Relaxed structures from a DFT study of these cases:
- a Si dangling bond (backed by three C) with added F near the interface of SiO2 on 4H-SiC(1-100)
- a Si dangling bond (backed by three C) near the interface of SiO2 on 4H-SiC(1-100)

They can include metastable forms and reference structures, such as a clean host or a free molecule. Learned potentials proposed many of the starting structures, and made any amorphous part.

A periodic cell (C80FH3O69Si112), relaxed in r2SCAN:
265
Lattice="12.3112 0 0 0 10.0772 0 -0.1149 0.7693 25.09" pbc="T T T"
Si 7.629 5.169 0.184
Si 4.535 5.281 0.171
C 7.766 7.074 0.204
C 1.497 7.186 0.237
C 4.612 7.195 0.152
H 3.042 10.033 0.173
Si 10.756 5.147 0.347
Si 1.486 5.296 0.311
C 10.748 7.039 0.37
Si 6.103 2.696 1.136
Si 3.034 2.786 1.121
C 9.159 4.545 1.126
C 6.082 4.58 1.051
Si 3.062 7.766 1.128
Si 6.169 7.776 1.052
Si 9.191 2.701 1.224
Si 12.302 2.655 1.158
C -0.004 4.54 1.173
C 3.041 4.68 1.183
Si 9.22 7.762 1.196
Si 12.288 7.764 1.181
C 3.05 9.634 1.197
C 12.241 9.642 1.192
C 6.173 9.659 1.159
C 9.199 9.657 1.177
Si 1.505 0.198 2.04
Si 4.599 0.207 2.021
C 1.534 2.091 2.03
C 4.558 2.106 2.004
Si 7.671 0.193 2.088
Si 10.729 0.19 2.094
C 7.64 2.09 2.067
C 10.749 2.085 2.071
Si 6.116 5.221 2.874
Si 9.186 5.216 2.914
Si 12.288 5.205 2.947
Si 3.051 5.254 2.946
C 3.059 7.142 2.917
C 6.154 7.12 2.853
C 9.213 7.112 2.947
C 12.291 7.106 2.942
Si 1.518 2.71 3.815
Si 4.576 2.713 3.797
Si 7.657 2.709 3.828
Si 10.747 2.707 3.834
C 1.517 4.6 3.841
C 4.591 4.604 3.805
C 7.65 4.597 3.8
C 10.733 4.595 3.816
Si 7.669 7.739 3.81
Si 10.753 7.736 3.835
Si 1.518 7.751 3.823
Si 4.608 7.756 3.782
C 1.505 9.639 3.821
C 4.6 9.644 3.804
C 7.673 9.627 3.845
C 10.741 9.625 3.853
Si 3.053 0.188 4.698
Si 6.129 0.19 4.707
Si 9.208 0.185 4.733
Si 12.285 0.188 4.721
C 3.049 2.084 4.7
C 6.117 2.084 4.691
C 9.205 2.083 4.717
C 12.286 2.085 4.71
Si 1.509 5.229 5.615
Si 4.592 5.23 5.583
Si 7.662 5.229 5.585
Si 10.74 5.228 5.596
C 1.515 7.124 5.607
C 4.601 7.127 5.572
C 7.671 7.121 5.589
C 10.75 7.119 5.609
Si 3.045 2.708 6.472
Si 6.127 2.707 6.46
Si 9.211 2.709 6.492
Si 12.278 2.71 6.485
C 3.055 4.599 6.495
C 6.123 4.595 6.465
C 9.207 4.598 6.483
C 12.271 4.599 6.498
Si -0.028 7.745 6.502
Si 3.062 7.745 6.482
Si 6.136 7.748 6.473
Si 9.21 7.746 6.49
C -0.028 9.633 6.498
C 3.05 9.634 6.479
C 6.134 9.635 6.481
C 9.215 9.634 6.504
C 4.59 2.08 7.33
C 1.499 2.083 7.36
C 7.666 2.083 7.356
C 10.752 2.091 7.398
Si 1.509 10.265 7.375
Si 4.591 10.262 7.355
Si 7.673 10.266 7.373
Si 10.753 10.269 7.397
Si 6.124 5.226 8.235
C 6.146 7.119 8.245
Si 3.056 5.225 8.283
Si 9.21 5.231 8.264
Si 12.263 5.228 8.283
C -0.036 7.121 8.289
C 3.064 7.12 8.271
C 9.213 7.124 8.268
Si 1.488 2.7 9.131
Si 4.595 2.707 9.084
Si 7.665 2.71 9.126
C 7.657 4.597 9.101
Si 4.624 7.733 9.145
C 4.598 9.618 9.124
C 7.681 9.635 9.148
Si 10.753 2.716 9.189
C 1.491 4.591 9.152
C 4.61 4.596 9.169
C 10.729 4.608 9.213
Si 1.516 7.744 9.156
Si 7.678 7.749 9.153
Si 10.733 7.751 9.186
C 1.503 9.632 9.157
C 10.757 9.64 9.177
C 3.054 2.05 9.919
C 6.111 2.072 9.964
C 9.197 2.082 10.026
Si 3.06 10.23 10.008
Si 6.131 10.265 9.997
C -0.014 2.1 10.113
Si -0.023 10.273 10.087
Si 9.218 10.275 10.051
Si 7.648 5.236 10.85
Si 1.485 5.236 10.922
C 1.521 7.128 10.935
C 4.666 7.114 10.933
C 7.683 7.135 10.938
Si 4.649 5.22 10.985
Si 10.72 5.26 11.023
C 10.714 7.152 10.996
Si 3.035 2.7 11.618
Si 6.071 2.677 11.719
C 3.035 4.587 11.748
Si 9.211 2.687 11.8
C 9.122 4.564 11.781
Si 3.113 7.696 11.781
Si -0.028 7.765 11.814
Si 6.177 7.797 11.836
C 3.077 9.57 11.8
C 6.134 9.675 11.771
C 9.221 9.694 11.84
Si -0.015 2.756 11.933
C 6.207 4.55 11.863
C -0.044 4.651 11.932
Si 9.179 7.817 11.88
C -0.019 9.628 11.882
C 4.517 2.079 12.599
C 7.606 2.117 12.637
Si 4.59 10.283 12.619
C 1.611 2.049 12.654
C 10.735 2.088 12.723
Si 1.564 10.223 12.694
Si 7.652 10.329 12.682
Si 10.762 10.291 12.797
O 8.698 4.945 13.153
O 3.28 6.924 13.235
O 12.243 7.107 13.317
Si 7.154 4.45 13.531
Si 2.99 5.332 13.457
O 6.398 7.482 13.459
O 8.983 7.56 13.513
Si 0.081 5.508 13.621
H 10.666 2.479 13.748
O 7.308 2.836 13.89
O 2.122 2.519 13.956
Si 3.764 2.769 14.138
F 4.616 9.765 14.129
O 1.562 5.243 14.2
O 1.698 9.712 14.222
O 7.624 9.715 14.193
O 4.008 4.398 14.323
Si 7.662 8.086 14.341
O 10.824 9.822 14.368
O 11.377 5.092 14.804
O 6.647 5.12 14.875
O 4.199 2.088 15.507
O 2.791 7.74 15.748
Si 1.761 8.999 15.668
O 7.655 7.806 15.935
Si 11.19 9.409 15.899
O 0.236 8.517 15.973
Si 11.33 4.69 16.371
Si 6.108 5.166 16.396
O 11.015 3.103 16.46
O 5.077 6.416 16.461
O 9.955 8.677 16.609
O 2.281 10.105 16.748
O 11.518 0.621 16.799
Si 3.987 7.533 16.837
Si 4.195 2.847 16.935
O 5.487 3.79 16.978
O 2.956 3.876 17.098
O 0.447 4.941 17.134
O 10.122 5.465 17.093
O 4.623 9.028 17.119
Si 8.505 8.352 17.244
O 7.421 5.275 17.283
Si 11.699 2.039 17.471
O 0.938 2.434 17.71
Si 3.581 10.155 17.729
Si 1.53 3.939 17.835
O 4.162 1.58 17.951
Si 8.801 5.541 18.025
O 7.772 9.642 17.959
O 3.25 7.1 18.222
O 8.676 7.15 18.357
O 11.037 2.147 18.935
O 8.903 4.37 19.163
O 3.165 9.595 19.197
O 1.802 4.345 19.374
Si 8.018 10.208 19.495
Si 3.327 8.016 19.559
O 9.593 9.797 19.614
O 7.891 1.791 19.78
O 4.812 7.784 20.148
Si 8.564 3.25 20.322
O 11.691 8.157 20.346
Si 11.284 2.161 20.537
O 2.083 7.597 20.478
O 7.015 9.319 20.469
Si 10.672 9.377 20.739
Si 1.203 4.343 20.874
O 0.204 3.08 21.021
O 11.541 10.718 21.046
O 9.907 2.787 21.108
O 0.38 5.735 21.07
Si 0.606 7.343 21.073
Si 6.11 8.071 21.063
O 6.934 6.677 21.232
O 7.783 4.18 21.439
O 2.441 4.149 21.939
O 9.672 8.984 21.94
Si 7.8 5.65 22.158
O 9.24 6.431 22.347
O 5.498 8.342 22.53
O 0.613 7.903 22.577
Si 9.375 7.898 23.065
O 2.939 8.963 23.111
Si 2.747 4.51 23.486
Si 1.408 8.794 23.643
Si 4.477 8.93 23.611
O 7.31 5.475 23.709
O 0.775 10.31 23.685
O 4.966 10.497 23.738
O 4.098 5.421 23.751
O 7.649 0.903 23.857
O 10.498 0.874 23.887
O 1.462 5.424 23.902
O 7.999 8.248 23.902
H 10.699 5.497 24.028
O 10.652 8.132 24.043
Si 11.987 1.042 24.563
Si 6.173 1.12 24.553
Si 9.073 1.209 24.598
O 2.862 3.264 24.564
O 5.962 2.73 24.746
O -0.089 2.661 24.766
O 9.083 2.831 24.812

A periodic cell (C80FH3O69Si112), relaxed in HSE06:
265
Lattice="12.3112 0 0 0 10.0772 0 -0.1149 0.7693 25.09" pbc="T T T"
Si 7.629 5.167 0.196
Si 4.532 5.28 0.185
C 7.77 7.072 0.21
C 4.614 7.193 0.166
H 3.043 10.028 0.187
Si 1.485 5.294 0.329
C 1.497 7.184 0.253
Si 10.754 5.145 0.368
C 10.748 7.037 0.379
Si 3.032 2.786 1.132
C 9.156 4.541 1.141
C 6.08 4.577 1.062
Si 3.064 7.762 1.141
Si 6.172 7.77 1.065
Si 12.301 2.649 1.173
Si 6.102 2.692 1.151
Si 9.191 2.696 1.241
C -0.005 4.535 1.188
C 3.04 4.678 1.196
Si 9.22 7.756 1.211
Si 12.286 7.76 1.195
C 3.05 9.63 1.21
C 12.241 9.638 1.21
C 6.174 9.654 1.175
C 9.198 9.652 1.197
Si 4.599 0.203 2.033
C 1.535 2.087 2.04
C 4.556 2.102 2.013
Si 1.506 0.194 2.053
Si 7.671 0.19 2.102
Si 10.729 0.186 2.109
C 7.638 2.086 2.079
C 10.749 2.08 2.083
Si 6.115 5.217 2.882
Si 9.184 5.212 2.924
C 3.06 7.138 2.928
C 6.154 7.116 2.862
Si 12.288 5.201 2.958
Si 3.05 5.251 2.957
C 9.213 7.107 2.959
C 12.291 7.101 2.952
Si 1.518 2.707 3.821
Si 4.575 2.71 3.803
Si 7.656 2.706 3.836
Si 10.746 2.704 3.841
C 1.516 4.596 3.848
C 4.59 4.6 3.811
C 7.648 4.594 3.808
C 10.732 4.591 3.823
Si 1.518 7.747 3.83
Si 7.669 7.735 3.818
Si 10.753 7.731 3.844
Si 4.609 7.752 3.789
C 1.505 9.635 3.829
C 4.6 9.641 3.812
C 7.673 9.623 3.856
C 10.741 9.62 3.863
Si 3.052 0.184 4.703
Si 6.128 0.187 4.712
Si 9.208 0.182 4.739
Si 12.285 0.184 4.726
C 3.049 2.08 4.703
C 6.116 2.08 4.694
C 9.204 2.079 4.721
C 12.286 2.081 4.713
Si 1.508 5.226 5.62
Si 4.591 5.227 5.586
Si 7.661 5.226 5.588
Si 10.739 5.225 5.599
C 1.515 7.12 5.612
C 4.601 7.123 5.575
C 7.67 7.117 5.593
C 10.749 7.115 5.614
Si 3.044 2.705 6.471
Si 6.126 2.704 6.459
Si 9.211 2.705 6.492
Si 12.278 2.707 6.484
C 3.055 4.596 6.496
C 6.122 4.591 6.465
C 9.206 4.595 6.483
C 12.27 4.596 6.499
Si -0.028 7.742 6.504
Si 3.062 7.741 6.484
Si 6.136 7.745 6.474
Si 9.21 7.743 6.492
C -0.028 9.63 6.499
C 3.049 9.63 6.48
C 6.133 9.632 6.482
C 9.215 9.631 6.506
C 4.59 2.077 7.325
C 1.498 2.079 7.356
C 7.665 2.079 7.351
C 10.752 2.088 7.395
Si 1.508 10.262 7.374
Si 4.591 10.259 7.353
Si 7.673 10.263 7.37
Si 10.753 10.266 7.395
Si 6.123 5.224 8.232
C 6.146 7.116 8.242
Si 3.054 5.222 8.28
Si 9.21 5.228 8.261
Si 12.261 5.225 8.28
C -0.036 7.118 8.287
C 3.063 7.117 8.269
C 9.213 7.121 8.266
Si 1.487 2.697 9.123
Si 4.594 2.705 9.075
Si 7.665 2.707 9.117
C 1.489 4.587 9.146
C 7.657 4.594 9.092
Si 4.624 7.73 9.14
Si 7.677 7.747 9.147
C 4.597 9.615 9.118
C 7.682 9.633 9.141
Si 10.753 2.713 9.182
C 4.609 4.593 9.163
C 10.727 4.605 9.209
Si 1.515 7.741 9.151
Si 10.732 7.748 9.181
C 1.502 9.628 9.153
C 10.758 9.637 9.172
C 3.053 2.046 9.905
C 6.111 2.069 9.951
C 9.197 2.08 10.014
Si 3.06 10.227 9.999
Si 6.131 10.264 9.984
Si 9.219 10.274 10.04
C -0.014 2.097 10.103
Si -0.023 10.27 10.081
Si 7.649 5.233 10.838
Si 1.48 5.233 10.912
C 1.52 7.125 10.927
C 4.668 7.112 10.925
C 7.683 7.133 10.928
Si 4.648 5.218 10.973
Si 10.716 5.256 11.015
C 10.712 7.15 10.987
Si 3.034 2.698 11.602
Si 6.071 2.676 11.702
C 3.033 4.584 11.731
Si 9.21 2.686 11.785
C 6.207 4.547 11.845
C 9.118 4.564 11.778
Si 3.112 7.692 11.768
Si -0.03 7.76 11.803
Si 6.18 7.8 11.825
C 3.078 9.568 11.787
C 6.136 9.678 11.755
C 9.223 9.696 11.827
Si -0.014 2.751 11.917
C -0.048 4.647 11.921
Si 9.176 7.82 11.866
C -0.018 9.624 11.875
C 1.614 2.05 12.644
C 4.515 2.082 12.581
C 7.605 2.122 12.625
Si 4.591 10.287 12.6
C 10.736 2.086 12.705
Si 1.567 10.222 12.683
Si 7.653 10.334 12.661
Si 10.763 10.291 12.786
O 8.692 4.942 13.13
O 3.278 6.919 13.217
O 12.236 7.099 13.302
Si 2.984 5.331 13.434
O 6.404 7.496 13.445
Si 7.152 4.446 13.509
O 8.981 7.566 13.495
Si 0.079 5.505 13.61
H 10.667 2.475 13.73
O 2.121 2.523 13.924
O 7.313 2.834 13.861
Si 3.759 2.776 14.117
F 4.626 9.78 14.108
O 1.561 5.243 14.178
O 1.71 9.712 14.21
O 7.628 9.726 14.171
O 4 4.401 14.301
Si 7.666 8.101 14.323
O 10.826 9.832 14.358
O 6.625 5.113 14.844
O 11.392 5.093 14.807
O 4.19 2.107 15.489
O 2.792 7.744 15.749
Si 1.77 9.007 15.659
O 7.665 7.831 15.916
Si 11.193 9.423 15.889
O 0.242 8.537 15.962
Si 11.346 4.691 16.373
Si 6.109 5.167 16.371
O 11.027 3.107 16.459
O 5.08 6.417 16.455
O 9.962 8.691 16.604
O 2.297 10.107 16.736
O 11.518 0.633 16.788
Si 3.992 7.534 16.831
Si 4.203 2.849 16.924
O 5.491 3.796 16.964
O 2.963 3.867 17.115
O 0.46 4.936 17.139
O 10.14 5.457 17.103
O 4.632 9.025 17.105
O 7.44 5.274 17.228
Si 8.511 8.362 17.232
Si 11.704 2.043 17.47
O 0.94 2.433 17.713
Si 3.599 10.154 17.711
Si 1.537 3.933 17.845
O 4.189 1.574 17.926
Si 8.799 5.539 18.003
O 7.784 9.643 17.964
O 3.263 7.109 18.22
O 8.673 7.147 18.328
O 11.043 2.145 18.932
O 8.866 4.374 19.146
O 3.186 9.606 19.181
O 1.803 4.337 19.384
Si 8.01 10.211 19.501
Si 3.333 8.03 19.553
O 9.579 9.799 19.643
O 7.88 1.795 19.783
O 4.806 7.788 20.158
Si 8.545 3.261 20.312
O 11.694 8.181 20.368
Si 11.274 2.178 20.533
O 2.079 7.633 20.463
O 7.002 9.324 20.468
Si 10.666 9.391 20.762
Si 1.201 4.352 20.881
O 0.186 3.103 21.023
O 11.521 0.663 21.058
O 9.896 2.811 21.086
O 0.398 5.756 21.064
Si 0.615 7.363 21.076
Si 6.101 8.081 21.072
O 6.925 6.69 21.253
O 7.774 4.194 21.434
O 2.428 4.154 21.956
O 9.679 8.982 21.965
Si 7.791 5.657 22.168
O 9.23 6.434 22.36
O 5.487 8.36 22.534
O 0.634 7.905 22.585
Si 9.373 7.894 23.083
O 2.939 8.981 23.141
Si 2.74 4.513 23.503
Si 4.477 8.938 23.628
O 7.312 5.474 23.721
Si 1.41 8.797 23.662
O 0.766 10.305 23.706
O 4.09 5.422 23.767
O 4.971 10.499 23.76
O 7.651 0.902 23.883
O 10.496 0.87 23.916
O 1.458 5.424 23.923
O 8.004 8.241 23.928
H 10.69 5.499 24.047
O 10.647 8.113 24.065
Si 11.984 1.038 24.585
Si 6.177 1.119 24.574
Si 9.073 1.208 24.623
O 2.859 3.268 24.577
O -0.091 2.654 24.785
O 5.964 2.726 24.764
O 9.085 2.827 24.832

A periodic cell (C80FH4O69Si112, charge -1), relaxed in r2SCAN:
266
Lattice="12.3112 0 0 0 10.0772 0 -0.1149 0.7693 25.09" pbc="T T T"
C 4.612 7.195 0.143
Si 7.632 5.169 0.182
Si 4.537 5.28 0.167
C 7.77 7.074 0.191
C 1.494 7.187 0.226
H 3.034 10.037 0.164
Si 10.757 5.145 0.336
Si 1.486 5.295 0.304
C 10.75 7.038 0.362
C 6.085 4.58 1.039
Si 6.173 7.775 1.044
Si 6.104 2.696 1.129
Si 3.034 2.787 1.116
C 9.164 4.543 1.113
Si 3.06 7.766 1.122
C 6.175 9.659 1.149
Si 9.193 2.699 1.221
Si 12.302 2.653 1.155
C -0.006 4.538 1.159
C 3.04 4.681 1.17
Si 9.222 7.76 1.192
Si 12.287 7.763 1.179
C 3.049 9.635 1.186
C 12.24 9.641 1.187
C 9.201 9.655 1.173
Si 1.506 0.196 2.04
Si 4.598 0.215 2.011
C 1.534 2.089 2.022
C 4.558 2.109 1.989
Si 7.671 0.191 2.087
Si 10.73 0.189 2.096
C 7.642 2.088 2.058
C 10.75 2.083 2.068
C 6.161 7.121 2.833
Si 6.114 5.219 2.873
Si 9.191 5.213 2.905
Si 12.287 5.202 2.938
Si 3.057 5.252 2.944
C 3.056 7.143 2.899
C 9.217 7.11 2.938
C 12.29 7.104 2.933
Si 1.521 2.71 3.813
Si 4.578 2.716 3.794
Si 7.656 2.708 3.825
Si 10.748 2.706 3.836
C 1.509 4.599 3.818
C 4.593 4.601 3.794
C 7.66 4.596 3.779
C 10.734 4.593 3.809
Si 1.52 7.744 3.822
Si 7.671 7.733 3.808
Si 10.754 7.733 3.835
Si 4.61 7.775 3.751
C 1.504 9.634 3.816
C 7.676 9.622 3.84
C 4.601 9.656 3.781
C 10.742 9.623 3.851
Si 3.055 0.185 4.692
Si 6.128 0.187 4.701
Si 9.207 0.182 4.736
Si 12.287 0.185 4.725
C 3.049 2.071 4.686
C 6.119 2.071 4.678
C 9.205 2.082 4.717
C 12.288 2.084 4.71
C 4.606 7.166 5.5
Si 1.492 5.21 5.603
Si 4.594 5.228 5.608
Si 7.68 5.21 5.574
Si 10.741 5.226 5.599
C 1.51 7.116 5.601
C 7.679 7.113 5.582
C 10.751 7.117 5.606
C 6.199 4.532 6.423
Si 3.03 2.69 6.466
Si 6.144 2.69 6.453
Si 9.213 2.709 6.499
Si 12.279 2.71 6.492
C 2.978 4.533 6.45
C 9.22 4.597 6.484
C 12.26 4.599 6.498
Si -0.026 7.74 6.504
Si 9.211 7.74 6.492
Si 3.057 7.753 6.481
Si 6.144 7.754 6.473
C -0.029 9.629 6.499
C 3.046 9.642 6.478
C 6.139 9.642 6.479
C 9.218 9.63 6.505
C 4.592 2.083 7.334
C 1.49 2.071 7.369
C 7.677 2.071 7.364
C 10.753 2.089 7.403
F 4.591 5.86 7.372
Si 1.504 10.264 7.385
Si 4.593 10.266 7.36
Si 7.68 10.264 7.382
Si 10.753 10.268 7.402
Si 6.106 5.23 8.228
Si 3.076 5.23 8.275
Si 9.207 5.231 8.271
Si 12.269 5.23 8.289
C 9.222 7.127 8.274
C 12.268 7.125 8.294
C 3.001 7.168 8.314
C 6.21 7.165 8.287
Si 1.488 2.706 9.136
Si 4.598 2.696 9.106
Si 7.668 2.715 9.131
C 7.663 4.597 9.11
C 4.6 9.627 9.136
Si 10.754 2.724 9.195
C 1.487 4.59 9.162
C 10.73 4.612 9.217
Si 4.626 7.743 9.157
Si 1.489 7.77 9.178
Si 7.705 7.774 9.175
Si 10.734 7.752 9.188
C 1.488 9.648 9.174
C 10.758 9.643 9.186
C 7.699 9.651 9.163
C 4.617 4.541 9.267
C 3.046 2.042 9.929
C 6.123 2.063 9.978
C 9.204 2.089 10.036
Si 3.056 10.23 10.018
Si 6.139 10.266 10.007
C -0.018 2.108 10.123
Si -0.027 10.286 10.095
Si 9.224 10.288 10.059
Si 1.483 5.24 10.922
Si 7.651 5.237 10.853
Si 4.649 5.206 11.015
Si 10.72 5.262 11.025
C 1.51 7.133 10.955
C 4.666 7.109 10.953
C 7.692 7.139 10.959
C 10.714 7.155 11.004
Si 3.033 2.705 11.619
Si 6.075 2.682 11.724
Si 9.212 2.693 11.805
C 3.022 4.591 11.776
C 9.126 4.568 11.792
Si 3.109 7.695 11.788
Si -0.032 7.768 11.827
Si 6.176 7.798 11.843
C 3.073 9.569 11.807
C 6.141 9.674 11.779
Si -0.016 2.762 11.937
C 6.22 4.553 11.892
C -0.047 4.656 11.943
Si 9.181 7.819 11.89
C -0.022 9.632 11.897
C 9.225 9.698 11.854
C 4.517 2.095 12.601
C 7.608 2.117 12.649
C 1.61 2.053 12.661
C 10.736 2.094 12.732
Si 1.567 10.227 12.693
Si 4.592 10.279 12.659
Si 7.651 10.33 12.687
Si 10.762 10.299 12.802
O 8.717 4.942 13.173
O 3.268 6.929 13.253
O 12.227 7.112 13.335
Si 7.172 4.446 13.54
Si 2.975 5.337 13.471
O 6.387 7.49 13.479
O 8.985 7.567 13.53
Si 0.074 5.511 13.623
H 10.665 2.486 13.756
O 7.325 2.833 13.909
O 2.12 2.521 13.966
Si 3.764 2.779 14.13
H 4.624 9.826 14.067
O 1.55 5.253 14.226
O 1.713 9.726 14.232
O 7.612 9.72 14.207
O 3.997 4.407 14.349
Si 7.659 8.089 14.346
O 10.82 9.838 14.381
O 11.367 5.089 14.807
O 6.675 5.115 14.896
O 4.198 2.078 15.498
O 2.787 7.748 15.748
Si 1.752 9.004 15.668
O 7.649 7.806 15.944
Si 11.183 9.411 15.901
O 0.232 8.52 15.977
Si 11.314 4.682 16.366
Si 6.103 5.166 16.398
O 11.005 3.093 16.458
O 5.071 6.418 16.453
O 9.956 8.668 16.615
O 11.506 0.61 16.825
Si 3.985 7.535 16.83
O 2.27 10.102 16.761
Si 4.184 2.845 16.921
O 5.472 3.792 16.977
O 2.939 3.867 17.087
O 0.424 4.933 17.146
O 10.095 5.449 17.082
O 4.619 9.036 17.1
Si 8.504 8.348 17.247
O 7.386 5.283 17.33
Si 11.688 2.037 17.476
O 0.928 2.427 17.715
Si 3.578 10.157 17.727
Si 1.519 3.934 17.832
O 4.155 1.583 17.946
Si 8.789 5.538 18.032
O 7.773 9.639 17.963
O 3.252 7.105 18.218
O 8.682 7.15 18.363
O 11.027 2.162 18.939
O 8.909 4.366 19.168
O 3.18 9.596 19.199
O 1.803 4.34 19.369
Si 8.024 10.206 19.497
Si 3.339 8.016 19.558
O 9.601 9.802 19.608
O 7.894 1.789 19.782
O 4.828 7.781 20.131
Si 8.565 3.247 20.326
O 11.706 8.164 20.326
Si 11.283 2.166 20.54
O 2.097 7.595 20.475
O 7.024 9.318 20.473
Si 10.684 9.377 20.73
Si 1.207 4.346 20.871
O 0.201 3.089 21.021
O 11.55 10.72 21.036
O 9.904 2.783 21.117
O 0.385 5.742 21.058
Si 0.615 7.348 21.066
Si 6.116 8.068 21.063
O 6.938 6.674 21.225
O 7.78 4.178 21.436
O 2.444 4.153 21.932
O 9.685 8.975 21.926
Si 7.805 5.65 22.156
O 9.247 6.429 22.328
O 5.489 8.337 22.52
O 0.615 7.915 22.563
Si 9.383 7.893 23.057
O 2.938 8.969 23.102
Si 2.748 4.514 23.484
Si 1.408 8.799 23.642
Si 4.476 8.93 23.61
O 4.101 5.423 23.74
O 7.319 5.475 23.702
O 0.774 10.314 23.677
O 4.975 10.495 23.724
O 7.654 0.9 23.849
O 10.499 0.87 23.88
O 1.462 5.431 23.888
O 8.004 8.24 23.884
H 10.7 5.505 24.014
O 10.658 8.131 24.033
Si 6.178 1.119 24.549
Si 11.986 1.041 24.563
Si 9.076 1.206 24.598
O 2.859 3.265 24.553
O 5.968 2.73 24.735
O -0.093 2.66 24.759
O 9.089 2.829 24.806
